Relaxed structures from a DFT study of C on Si's site next to Pt on Si's site in Si (Fd-3m)

They can include metastable forms, forms that only their symmetry keeps from distorting, and reference structures, such as a clean host or a free molecule. Many lattices were held, and may come from another functional. Learned potentials proposed many of the starting structures, and made any amorphous part.

A supercell with the defect (1 C, 1 Pt and 214 Si atoms), relaxed in r2SCAN:
216
Lattice="16.3327 0 0 0 0 16.3327 0 -16.3327 0" pbc="T T T"
Si 0.68 -15.657 0.676
Si 6.114 -15.661 0.676
Si 11.563 -15.652 0.663
Si 3.396 -12.951 0.675
Si 8.845 -12.932 0.678
Si 14.291 -12.927 0.666
Si 0.68 -10.207 0.68
Si 6.124 -10.213 0.686
Si 11.571 -10.206 0.678
Si 3.404 -7.495 0.697
Si 8.853 -7.484 0.686
Si 14.299 -7.476 0.678
Si 0.683 -4.761 0.683
Si 6.136 -4.765 0.698
Si 11.59 -4.755 0.675
Si 3.4 -2.045 0.684
Si 8.846 -2.041 0.678
Si 14.294 -2.042 0.676
Si 4.754 -14.304 2.048
Si 10.204 -14.293 2.037
Si 15.65 -14.285 2.03
Si 2.038 -11.573 2.045
Si 7.485 -11.572 2.045
Si 12.933 -11.564 2.037
Si 10.212 -8.845 2.045
Si 2.043 -6.121 2.049
Si 12.943 -6.115 2.049
Si 4.762 -3.403 2.049
Si 10.213 -3.402 2.046
Si 15.655 -3.398 2.044
Si 2.038 -0.682 2.044
Si 12.921 -0.678 2.027
Si 4.765 -8.853 2.057
Si 15.661 -8.824 2.052
Si 7.496 -6.124 2.059
Si 7.464 -0.689 2.051
Si 3.39 -15.66 3.419
Si 8.831 -15.652 3.397
Si 14.276 -15.641 3.38
Si 0.676 -12.938 3.41
Si 6.117 -12.932 3.404
Si 11.563 -12.923 3.396
Si 3.396 -10.202 3.423
Si 8.845 -10.206 3.405
Si 14.291 -10.193 3.399
Si 6.124 -7.483 3.417
Si 11.57 -7.477 3.405
Si 0.678 -7.449 3.438
Si 3.398 -4.759 3.41
Si 8.842 -4.754 3.426
Si 14.298 -4.751 3.419
Si 0.673 -2.034 3.411
Si 6.09 -2.04 3.438
Si 11.576 -2.036 3.411
Si 15.63 -0.657 4.746
Si 2.026 -14.31 4.782
Si 7.469 -14.297 4.77
Si 12.92 -14.281 4.754
Si 4.754 -11.576 4.776
Si 10.204 -11.564 4.766
Si 15.65 -11.557 4.757
Si 2.038 -8.819 4.791
Si 7.486 -8.846 4.773
Si 12.937 -8.828 4.77
Si 4.757 -6.116 4.778
Si 10.216 -6.114 4.778
Si 15.666 -6.063 4.822
Si 2.04 -3.397 4.773
Si 7.458 -3.401 4.792
Si 12.952 -3.387 4.786
Si 4.705 -0.694 4.821
Si 10.194 -0.678 4.756
Si 0.651 -15.67 6.143
Si 6.103 -15.662 6.134
Si 11.545 -15.638 6.11
Si 3.39 -12.946 6.132
Si 8.831 -12.925 6.125
Si 14.275 -12.907 6.113
Si 0.68 -10.204 6.129
Si 6.114 -10.203 6.134
Si 11.563 -10.191 6.125
Si 8.841 -7.473 6.134
Si 14.301 -7.463 6.135
Si 11.587 -4.751 6.135
Si 8.841 -2.041 6.13
Si 14.314 -2.011 6.148
Si 3.396 -7.445 6.164
Si 6.081 -4.755 6.167
Si 0.675 -4.657 6.214
Si 3.298 -2.034 6.215
Si 4.705 -14.349 7.499
Si 10.194 -14.283 7.483
Si 15.63 -14.273 7.463
Si 2.038 -11.571 7.488
Si 7.464 -11.578 7.495
Si 12.921 -11.554 7.483
Si 4.754 -8.834 7.498
Si 10.219 -8.821 7.495
Si 15.654 -8.84 7.488
Si 2.028 -6.059 7.548
Si 7.472 -6.114 7.499
Si 12.994 -6.062 7.501
Si 10.211 -3.398 7.488
Si 7.476 -0.685 7.49
Si 12.913 -0.657 7.462
Si 4.689 -3.396 7.552
Si 15.806 -3.135 7.63
Si 1.78 -0.817 7.622
C 0.542 -1.876 8.681
Si 3.298 -15.742 8.839
Si 8.841 -15.657 8.846
Si 14.314 -15.675 8.816
Si 6.09 -12.965 8.846
Si 0.673 -12.939 8.84
Si 11.576 -12.938 8.841
Si 8.846 -10.206 8.846
Si 14.294 -10.203 8.847
Si 11.606 -7.449 8.846
Si 14.392 -4.658 8.842
Si 11.579 -2.036 8.841
Si 3.4 -10.211 8.85
Si 0.684 -7.481 8.852
Si 6.108 -7.47 8.859
Si 8.849 -4.761 8.85
Si 6.112 -2.049 8.854
Si 3.313 -4.688 9.023
Pt 1.762 -3.145 9.95
Si 15.806 -0.825 9.94
Si 2.04 -14.3 10.203
Si 7.458 -14.32 10.206
Si 12.953 -14.313 10.192
Si 4.762 -11.576 10.208
Si 10.213 -11.573 10.207
Si 15.655 -11.571 10.203
Si 2.047 -8.846 10.213
Si 7.483 -8.842 10.214
Si 12.959 -8.818 10.206
Si 4.746 -6.111 10.248
Si 10.217 -6.12 10.208
Si 15.724 -6.056 10.203
Si 7.483 -3.407 10.212
Si 12.949 -3.397 10.202
Si 4.689 -0.747 10.201
Si 10.211 -0.683 10.203
Si 0.676 -15.741 11.462
Si 0.875 -4.696 11.501
Si 3.313 -2.218 11.493
Si 14.392 -2.037 11.463
Si 6.081 -15.695 11.56
Si 11.587 -15.663 11.556
Si 8.842 -12.953 11.559
Si 3.399 -12.937 11.565
Si 14.298 -12.947 11.556
Si 0.683 -10.211 11.567
Si 6.136 -10.225 11.571
Si 11.59 -10.203 11.56
Si 3.424 -7.516 11.592
Si 8.864 -7.495 11.571
Si 14.335 -7.444 11.561
Si 6.15 -4.785 11.591
Si 11.581 -4.757 11.562
Si 8.849 -2.045 11.566
Si 4.757 -14.305 12.921
Si 10.217 -14.306 12.919
Si 15.666 -14.35 12.868
Si 2.043 -11.576 12.927
Si 7.497 -11.586 12.929
Si 12.943 -11.577 12.92
Si 4.782 -8.875 12.946
Si 10.226 -8.854 12.93
Si 15.664 -8.836 12.922
Si 2.083 -6.124 12.929
Si 7.513 -6.141 12.946
Si 12.947 -6.116 12.921
Si 4.746 -3.442 12.916
Si 10.217 -3.403 12.925
Si 15.725 -3.398 12.861
Si 2.028 -0.743 12.864
Si 7.472 -0.694 12.919
Si 12.994 -0.696 12.867
Si 3.396 -15.692 14.25
Si 14.335 -4.756 14.249
Si 8.841 -15.662 14.278
Si 14.301 -15.662 14.268
Si 0.678 -12.965 14.255
Si 6.124 -12.945 14.288
Si 11.57 -12.932 14.282
Si 3.404 -10.224 14.301
Si 8.853 -10.213 14.29
Si 14.299 -10.205 14.281
Si 0.691 -7.477 14.283
Si 6.136 -7.497 14.302
Si 11.584 -7.483 14.288
Si 3.424 -4.787 14.321
Si 8.864 -4.765 14.3
Si 6.108 -2.054 14.276
Si 0.684 -2.047 14.286
Si 11.606 -2.04 14.254
Si 2.038 -14.318 15.625
Si 12.937 -14.297 15.633
Si 15.661 -11.58 15.63
Si 15.664 -6.117 15.641
Si 7.483 -3.409 15.648
Si 12.959 -3.401 15.624
Si 4.754 -0.693 15.64
Si 10.22 -0.689 15.626
Si 15.654 -0.683 15.645
Si 7.486 -14.301 15.651
Si 4.765 -11.584 15.658
Si 10.212 -11.572 15.651
Si 7.495 -8.855 15.66
Si 2.047 -8.846 15.651
Si 12.939 -8.846 15.652
Si 4.782 -6.141 15.68
Si 10.226 -6.124 15.66
Si 2.047 -3.407 15.651
